Relaxed surfaces of AlTa2IrO8 (Cmm2)

Miller indices refer to the conventional cell with roughly a = 6.6 Å, b = 6.6 Å, c = 5.9 Å. A slab's termination, or an adsorbate's site, needn't be the most stable one. Unless it was free, the lattice is the bulk crystal's, which may come from another functional.

A (010) slab with H added as an adsorbate (3 Al, 1 H, 3 Ir, 24 O and 6 Ta atoms, net moment 0.8 μB), relaxed in r2SCAN with the first 23 atoms held:
37
Lattice="5.911 0 0 0 6.5685 0 0 0 24.4707" pbc="T T F"
O 5.213 0 6.158
O 2.283 0 6.453
Ta 3.883 0 7.426
O 0.733 2.066 7.539
O 3.786 2.091 7.496
O 0.733 4.503 7.539
O 3.786 4.478 7.496
Ir 0.706 0 7.659
Al 5.21 3.284 7.724
Ta 2.227 3.284 7.821
O 2.265 0 9.018
O 5.026 0 9.066
O 5.155 3.284 9.522
O 2.228 3.284 9.698
Ta 2.121 0 10.985
Al 5.112 0 10.985
O 0.653 1.261 10.985
O 3.699 1.336 10.985
Ir 0.648 3.284 10.985
Ta 3.929 3.284 10.985
O 3.699 5.232 10.985
O 0.653 5.307 10.985
O 2.228 3.284 12.273
O 5.129 3.278 12.476
O 5.075 0.013 12.901
O 2.27 6.566 13.076
Ta 2.195 3.298 14.131
Al 5.18 3.285 14.28
Ir 0.64 0.004 14.372
Ta 3.936 0.002 14.447
O 0.683 2.078 14.509
O 3.762 2.063 14.55
O 0.674 4.503 14.481
O 3.773 4.515 14.532
O 2.203 6.519 15.67
O 5.132 0.015 15.87
H 2.045 0.375 16.516

A (010) slab with H added as an adsorbate (3 Al, 1 H, 3 Ir, 24 O and 6 Ta atoms, net moment 0.8 μB), relaxed in r2SCAN with the first 23 atoms held:
37
Lattice="5.911 0 0 0 6.5685 0 0 0 24.4707" pbc="T T F"
O 5.213 0 6.158
O 2.283 0 6.453
Ta 3.883 0 7.426
O 0.733 2.066 7.539
O 3.786 2.091 7.496
O 0.733 4.503 7.539
O 3.786 4.478 7.496
Ir 0.706 0 7.659
Al 5.21 3.284 7.724
Ta 2.227 3.284 7.821
O 2.265 0 9.018
O 5.026 0 9.066
O 5.155 3.284 9.522
O 2.228 3.284 9.698
Ta 2.121 0 10.985
Al 5.112 0 10.985
O 0.653 1.261 10.985
O 3.699 1.336 10.985
Ir 0.648 3.284 10.985
Ta 3.929 3.284 10.985
O 3.699 5.232 10.985
O 0.653 5.307 10.985
O 2.228 3.284 12.273
O 5.139 3.281 12.467
O 5.012 0.005 12.902
O 2.265 0.013 13.057
Ta 2.245 3.29 14.146
Al 5.232 3.296 14.264
Ir 0.658 0.005 14.365
Ta 3.789 0.003 14.449
O 0.72 2.079 14.507
O 0.727 4.506 14.469
O 3.849 2.07 14.58
O 3.842 4.514 14.557
O 2.247 0.013 15.547
O 5.214 6.526 15.941
H 5.398 0.681 16.55

A (010) slab with H added as an adsorbate (3 Al, 1 H, 3 Ir, 24 O and 6 Ta atoms, net moment 1 μB), relaxed in HSE06+D4 with the first 23 atoms held:
37
Lattice="5.911 0 0 0 6.5685 0 0 0 24.4707" pbc="T T F"
O 5.213 0 6.158
O 2.283 0 6.453
Ta 3.883 0 7.426
O 0.733 2.066 7.539
O 3.786 2.091 7.496
O 0.733 4.503 7.539
O 3.786 4.478 7.496
Ir 0.706 0 7.659
Al 5.21 3.284 7.724
Ta 2.227 3.284 7.821
O 2.265 0 9.018
O 5.026 0 9.066
O 5.155 3.284 9.522
O 2.228 3.284 9.698
Ta 2.121 0 10.985
Al 5.112 0 10.985
O 0.653 1.261 10.985
O 3.699 1.336 10.985
Ir 0.648 3.284 10.985
Ta 3.929 3.284 10.985
O 3.699 5.232 10.985
O 0.653 5.307 10.985
O 2.228 3.284 12.273
O 5.146 3.28 12.433
O 5.014 0.006 12.878
O 2.265 0.012 13.002
Ta 2.251 3.291 14.148
Al 5.244 3.298 14.247
Ir 0.667 0.006 14.314
Ta 3.786 0.004 14.42
O 0.718 4.514 14.428
O 0.711 2.073 14.475
O 3.872 4.525 14.532
O 3.878 2.062 14.557
O 2.254 0.012 15.491
O 5.233 6.538 15.872
H 5.409 0.71 16.457

A (010) slab (3 Al, 3 Ir, 24 O and 6 Ta atoms), relaxed in HSE06+D4 with the first 23 atoms held:
36
Lattice="5.911 0 0 0 6.5685 0 0 0 24.4707" pbc="T T F"
O 5.213 0 6.158
O 2.283 0 6.453
Ta 3.883 0 7.426
O 0.733 2.066 7.539
O 3.786 2.091 7.496
O 0.733 4.503 7.539
O 3.786 4.478 7.496
Ir 0.706 0 7.659
Al 5.21 3.284 7.724
Ta 2.227 3.284 7.821
O 2.265 0 9.018
O 5.026 0 9.066
O 5.155 3.284 9.522
O 2.228 3.284 9.698
Ta 2.121 0 10.985
Al 5.112 0 10.985
O 0.653 1.261 10.985
O 3.699 1.336 10.985
Ir 0.648 3.284 10.985
Ta 3.929 3.284 10.985
O 3.699 5.232 10.985
O 0.653 5.307 10.985
O 2.228 3.284 12.273
O 5.155 3.284 12.43
O 2.271 0 12.936
O 5.027 0 12.898
Ta 2.22 3.284 14.137
Al 5.208 3.284 14.225
Ir 0.712 0 14.281
O 0.733 2.068 14.405
O 3.778 2.095 14.45
O 0.733 4.5 14.405
O 3.778 4.474 14.45
Ta 3.875 0 14.518
O 2.285 0 15.484
O 5.212 0 15.762

A (010) slab with H added as an adsorbate (3 Al, 1 H, 3 Ir, 24 O and 6 Ta atoms, net moment 1 μB), relaxed in HSE06+D4 with the first 23 atoms held:
37
Lattice="5.911 0 0 0 6.5685 0 0 0 24.4707" pbc="T T F"
O 5.213 0 6.158
O 2.283 0 6.453
Ta 3.883 0 7.426
O 0.733 2.066 7.539
O 3.786 2.091 7.496
O 0.733 4.503 7.539
O 3.786 4.478 7.496
Ir 0.706 0 7.659
Al 5.21 3.284 7.724
Ta 2.227 3.284 7.821
O 2.265 0 9.018
O 5.026 0 9.066
O 5.155 3.284 9.522
O 2.228 3.284 9.698
Ta 2.121 0 10.985
Al 5.112 0 10.985
O 0.653 1.261 10.985
O 3.699 1.336 10.985
Ir 0.648 3.284 10.985
Ta 3.929 3.284 10.985
O 3.699 5.232 10.985
O 0.653 5.307 10.985
O 2.228 3.284 12.273
O 5.134 3.278 12.449
O 5.075 0.013 12.898
O 2.272 6.567 13.053
Ta 2.187 3.298 14.123
Ir 0.649 0.005 14.343
Al 5.182 3.285 14.252
Ta 3.923 0.002 14.416
O 0.67 4.507 14.449
O 0.679 2.076 14.478
O 3.762 2.064 14.516
O 3.773 4.515 14.497
O 2.203 6.524 15.633
O 5.126 0.015 15.815
H 2.051 0.364 16.485
